Relaxed structures: Pnma GeSe(100) on I4/mmm XeF2(110)

5 cells of GeSe(100) on 4 of XeF2(110), with [011] along [1-10]; the film is strained by −1.8% and −3.8% in the plane and +1.1% along its normal. The learned potential PET-MAD placed the film on the substrate, for up to three pairs of terminations. DFT then relaxed up to 6 Å on each side of the interface, with the rest of the substrate held and the rest of the film rigid, and the same atoms of each slab alone.

The strained slab of Pnma GeSe(100) alone (50 Ge and 50 Se atoms), relaxed in r2SCAN+rVV10:
100
Lattice="3.7082 4.4807 0 -10.8285 8.9615 0 0 0 38.4" pbc="T T F"
Ge 1.509 2.98 6.755
Ge -3.564 5.668 6.756
Ge 0.826 6.564 6.754
Ge -8.637 8.357 6.757
Ge -4.245 9.253 6.757
Se -1.524 4.204 6.943
Se 2.866 5.101 6.942
Se -6.597 6.893 6.943
Se -2.206 7.788 6.942
Se -7.28 10.478 6.943
Se 1.02 2.862 9.25
Se 0.337 6.447 9.249
Se -4.053 5.551 9.25
Se -9.126 8.238 9.251
Se -4.736 9.135 9.251
Ge -0.338 0.74 9.454
Ge -1.02 4.325 9.454
Ge -6.093 7.014 9.454
Ge -1.703 7.91 9.453
Ge -6.776 10.598 9.455
Ge -1.67 2.323 12.295
Ge -2.352 5.907 12.295
Ge -7.425 8.596 12.295
Ge -3.035 9.492 12.295
Ge -8.108 12.18 12.295
Se -3.699 3.779 12.556
Se 0.692 4.675 12.556
Se -4.381 7.364 12.556
Se -9.454 10.052 12.556
Se -5.064 10.948 12.556
Se -1.166 2.434 14.822
Se -1.848 6.018 14.822
Se -6.921 8.707 14.822
Se -2.531 9.603 14.822
Se -7.604 12.291 14.822
Ge -4.208 3.665 15.083
Ge 0.183 4.561 15.083
Ge -4.89 7.25 15.083
Ge -9.963 9.938 15.083
Ge -5.573 10.834 15.083
Ge 1.507 2.955 17.809
Ge -3.566 5.644 17.809
Ge 0.824 6.54 17.809
Ge -8.639 8.332 17.809
Ge -4.249 9.228 17.809
Se -1.538 4.187 18.066
Se 2.853 5.083 18.066
Se -6.611 6.875 18.066
Se -2.22 7.772 18.066
Se -7.293 10.46 18.066
Se 1.001 2.844 20.335
Se -4.072 5.532 20.335
Se 0.318 6.428 20.335
Se -9.145 8.221 20.335
Se -4.755 9.117 20.335
Ge -0.346 0.716 20.591
Ge -1.028 4.3 20.591
Ge -6.101 6.989 20.591
Ge -1.711 7.885 20.591
Ge -6.784 10.573 20.591
Ge -1.67 2.323 23.319
Ge -2.352 5.907 23.319
Ge -7.425 8.596 23.319
Ge -3.035 9.492 23.319
Ge -8.108 12.18 23.319
Se -3.699 3.779 23.579
Se 0.692 4.675 23.579
Se -4.381 7.364 23.579
Se -9.454 10.052 23.579
Se -5.064 10.948 23.579
Se -1.166 2.434 25.845
Se -1.848 6.018 25.845
Se -6.921 8.707 25.845
Se -2.531 9.603 25.845
Se -7.604 12.291 25.845
Ge -4.208 3.665 26.107
Ge 0.183 4.561 26.107
Ge -4.89 7.25 26.107
Ge -9.963 9.938 26.107
Ge -5.573 10.834 26.107
Ge 1.522 2.956 28.983
Ge -3.551 5.645 28.983
Ge 0.84 6.541 28.983
Ge -8.624 8.333 28.983
Ge -4.233 9.23 28.983
Se -1.506 4.185 29.185
Se 2.885 5.081 29.185
Se -6.579 6.873 29.185
Se -2.188 7.769 29.185
Se -7.261 10.458 29.185
Se 1.021 2.835 31.487
Se -4.052 5.523 31.487
Se 0.338 6.419 31.487
Se -9.125 8.212 31.487
Se -4.735 9.108 31.487
Ge -0.342 0.712 31.688
Ge -1.024 4.297 31.688
Ge -6.097 6.985 31.688
Ge -1.707 7.881 31.688
Ge -6.78 10.57 31.688
